Relaxed point defects in Hg3BeSe4 (I-42m)

Each is one defect in a periodic cell, named by the atoms that it adds and removes. Nearby atoms may have rearranged, and its site needn't be the most stable one. Unless it was free, the lattice is the bulk crystal's, which may come from another functional.

One interstitial Co atom (Be8CoHg24Se32, net moment 2.8 μB), relaxed in r2SCAN+rVV10 with the lattice free:
65
Lattice="-11.9432 0.0164 -0.0208 0.0153 -11.843 0.0253 -17.9172 17.7639 11.4736" pbc="T T T"
Hg -6.021 -11.676 0.016
Hg -6.038 -5.796 0.043
Be -8.875 -8.868 0.053
Be -3.11 -2.781 0.071
Hg -11.969 0.021 0.135
Hg -1.517 -5.816 0.157
Hg -10.953 -4.862 1.173
Se -10.163 -7.569 1.279
Se -4.313 -7.536 1.264
Se -7.714 -4.219 1.345
Se -10.331 -1.721 1.337
Se -4.393 -1.47 1.297
Se -13.684 1.716 1.286
Se -7.69 1.668 1.364
Se -13.965 -3.874 1.68
Hg -11.901 3.021 2.746
Co -11.874 -3.001 2.791
Hg -5.974 -2.92 2.828
Hg -9.016 -0.084 2.929
Hg -5.903 2.89 2.857
Hg -14.861 -0.025 2.97
Hg -8.908 -6.079 3.14
Hg -15.115 -6.092 3.156
Se -13.022 -1.384 4.283
Se -10.673 -4.484 4.405
Se -10.635 1.364 4.439
Se -16.646 -4.504 4.535
Se -7.246 -1.271 4.508
Se -16.542 1.336 4.508
Se -13.188 4.634 4.462
Se -7.149 4.586 4.557
Hg -14.771 -2.881 5.64
Hg -8.912 -2.982 5.739
Be -11.903 0.015 5.678
Hg -20.876 2.957 5.738
Be -11.919 6.024 5.713
Be -17.891 0.043 5.759
Hg -14.873 3.012 5.84
Be -17.907 6.017 5.814
Se -22.579 10.59 6.94
Se -16.497 10.604 6.949
Se -13.218 1.266 6.999
Se -22.538 4.707 6.958
Se -16.588 4.686 7.049
Se -13.266 7.244 7.011
Se -19.189 1.333 7.062
Se -19.215 7.289 7.096
Hg -23.86 3.007 8.511
Hg -17.581 8.846 8.532
Hg -23.864 8.928 8.537
Hg -21.006 11.936 8.538
Hg -20.87 5.893 8.648
Hg -17.892 3.003 8.663
Hg -14.906 5.931 8.661
Hg -14.864 11.823 8.679
Se -19.656 10.056 10.04
Se -16.109 13.625 10.103
Se -25.454 4.337 10.189
Se -22.229 7.61 10.16
Se -25.495 10.178 10.219
Se -22.237 13.593 10.219
Se -19.583 4.28 10.274
Se -16.2 7.559 10.319
Be -26.8 14.918 11.405
Be -20.943 8.863 11.451
